Relaxed surfaces of S5LiCd3In (Pm)

Miller indices refer to the conventional cell with roughly a = 7.1 Å, b = 4.1 Å, c = 16.5 Å, beta = 90.2°. A slab's termination, or an adsorbate's site, needn't be the most stable one. Unless it was free, the lattice is the bulk crystal's, which may come from another functional.

A (001) slab (6 Cd, 2 In, 2 Li and 10 S atoms), relaxed in r2SCAN+rVV10 with the first 4 atoms held:
20
Lattice="4.0916 0 0 0 7.1244 0 0 0 27.9431" pbc="T T F"
Li 2.046 1.202 13.864
S 2.046 3.577 13.949
S 0 0.016 13.998
Li 0 4.764 14.077
S 0 7.035 7.153
S 2.046 3.532 7.276
Cd 2.046 1.072 8.049
In 0 4.757 8.01
S 2.046 1.127 10.627
S 0 4.711 10.55
Cd 2.046 3.497 11.442
Cd 0 7.07 11.482
Cd 2.046 3.499 16.47
Cd 0 7.051 16.499
S 0 4.684 17.323
S 2.046 1.136 17.403
In 2.046 1.095 19.944
Cd 0 4.765 19.902
S 0 2.312 20.69
S 2.046 5.934 20.787

A (001) slab (12 Cd, 4 In, 4 Li and 20 S atoms), relaxed in r2SCAN+rVV10 with the first 24 atoms held:
40
Lattice="4.0916 0 0 0 7.1244 0 0 0 44.3541" pbc="T T F"
Li 2.046 1.202 13.864
S 2.046 3.577 13.949
S 0 0.016 13.998
Li 0 4.764 14.077
Cd 2.046 3.496 16.467
Cd 0 7.058 16.5
S 0 4.684 17.309
S 2.046 1.138 17.413
Cd 0 4.759 19.88
In 2.046 1.099 19.956
S 0 2.321 20.702
S 2.046 5.923 20.753
S 0 0.001 23.601
S 2.046 3.601 23.673
In 0 4.83 24.407
Cd 2.046 1.158 24.481
S 0 4.783 26.952
S 2.046 1.205 27.053
Cd 0 0.016 27.891
Cd 2.046 3.579 27.854
Li 2.046 1.281 30.275
S 0 0.095 30.409
S 2.046 3.657 30.36
Li 0 4.843 30.488
S 0 7.035 7.153
S 2.046 3.532 7.276
Cd 2.046 1.072 8.049
In 0 4.757 8.01
S 2.046 1.127 10.627
S 0 4.711 10.55
Cd 2.046 3.497 11.442
Cd 0 7.07 11.482
Cd 0 0.007 32.91
Cd 2.046 3.578 32.881
S 0 4.764 33.734
S 2.046 1.215 33.814
Cd 0 4.845 36.313
In 2.046 1.174 36.355
S 0 2.392 37.101
S 2.046 6.014 37.198
